Relaxed crystal structures

BiI (C2/m), relaxed in r2SCAN+rVV10:
{"group": "C2/m", "cell": {"a": 14.518, "b": 4.37, "c": 11.075, "beta": 114}, "sites": [["Bi", "4i", 0.3197, 0, 0.993], ["Bi", "4i", 0.4485, 0, 0.2908], ["I", "4i", 0.8338, 0, 0.3773], ["I", "4i", 0.0674, 0, 0.2136]]}

BiBr (C2/m), relaxed in r2SCAN+rVV10:
{"group": "C2/m", "cell": {"a": 13.513, "b": 4.234, "c": 20.805, "beta": 111.34}, "sites": [["Bi", "4i", 0.3272, 0, 0.9972], ["Bi", "4i", 0.4455, 0, 0.1529], ["Bi", "4i", 0.1694, 0, 0.497], ["Bi", "4i", 0.2288, 0, 0.6531], ["Br", "4i", 0.8218, 0, 0.1855], ["Br", "4i", 0.0669, 0, 0.1183], ["Br", "4i", 0.8885, 0, 0.6858], ["Br", "4i", 0.5707, 0, 0.6264]]}

BiSbI2 (C2/m), relaxed in r2SCAN+rVV10:
{"group": "C2/m", "cell": {"a": 14.579, "b": 4.281, "c": 11.128, "beta": 115.17}, "sites": [["Sb", "4i", 0.3154, 0, 0.9968], ["Bi", "4i", 0.4471, 0, 0.2885], ["I", "4i", 0.8336, 0, 0.3785], ["I", "4i", 0.0645, 0, 0.21]]}

BiSBr (P4/nmm), relaxed in r2SCAN+rVV10:
{"group": "P4/nmm", "origin": 2, "cell": {"a": 3.979, "c": 11.444}, "sites": [["Bi", "2c", 0.25, 0.25, 0.1598], ["S", "2c", 0.25, 0.25, 0.8772], ["Br", "2c", 0.25, 0.25, 0.3858]]}

ScNbIr2Bi2 (I-42d), relaxed in r2SCAN+rVV10:
{"group": "I-42d", "cell": {"a": 6.339, "c": 12.722}, "sites": [["Sc", "4a", 0, 0, 0], ["Nb", "4b", 0, 0, 0.5], ["Ir", "8d", 0.2719, 0.25, 0.125], ["Bi", "8c", 0, 0, 0.2431]]}

ThRhBi (F-43m), relaxed in r2SCAN+rVV10:
{"group": "F-43m", "cell": {"a": 6.764}, "sites": [["Th", "4a", 0, 0, 0], ["Rh", "4c", 0.25, 0.25, 0.25], ["Bi", "4b", 0.5, 0.5, 0.5]]}

ThRhBi (F-43m), relaxed in r2SCAN:
{"group": "F-43m", "cell": {"a": 6.792}, "sites": [["Th", "4a", 0, 0, 0], ["Rh", "4c", 0.25, 0.25, 0.25], ["Bi", "4b", 0.5, 0.5, 0.5]]}

Th2RuPdBi2 (P-4m2), relaxed in r2SCAN+rVV10:
{"group": "P-4m2", "cell": {"a": 4.8, "c": 6.812}, "sites": [["Ru", "1a", 0, 0, 0], ["Pd", "1c", 0.5, 0.5, 0.5], ["Th", "2g", 0, 0.5, 0.2456], ["Bi", "2g", 0, 0.5, 0.7577]]}

ThRhBi (Pnma), relaxed in r2SCAN+rVV10:
{"group": "Pnma", "cell": {"a": 8.173, "b": 4.911, "c": 7.545}, "sites": [["Th", "4c", 0.0003, 0.25, 0.7032], ["Rh", "4c", 0.219, 0.25, 0.4642], ["Bi", "4c", 0.1887, 0.25, 0.0961]]}

ThRhSb (Pnma), relaxed in r2SCAN+rVV10:
{"group": "Pnma", "cell": {"a": 7.968, "b": 4.69, "c": 7.563}, "sites": [["Th", "4c", 0.0083, 0.25, 0.7123], ["Rh", "4c", 0.2361, 0.25, 0.4454], ["Sb", "4c", 0.2011, 0.25, 0.0934]]}

ThRhBi (P63mc), relaxed in r2SCAN+rVV10:
{"group": "P6_3mc", "cell": {"a": 4.655, "c": 7.932}, "sites": [["Th", "2a", 0, 0, 0.25], ["Rh", "2b", "1/3", "2/3", 0.1092], ["Bi", "2b", "1/3", "2/3", 0.4878]]}
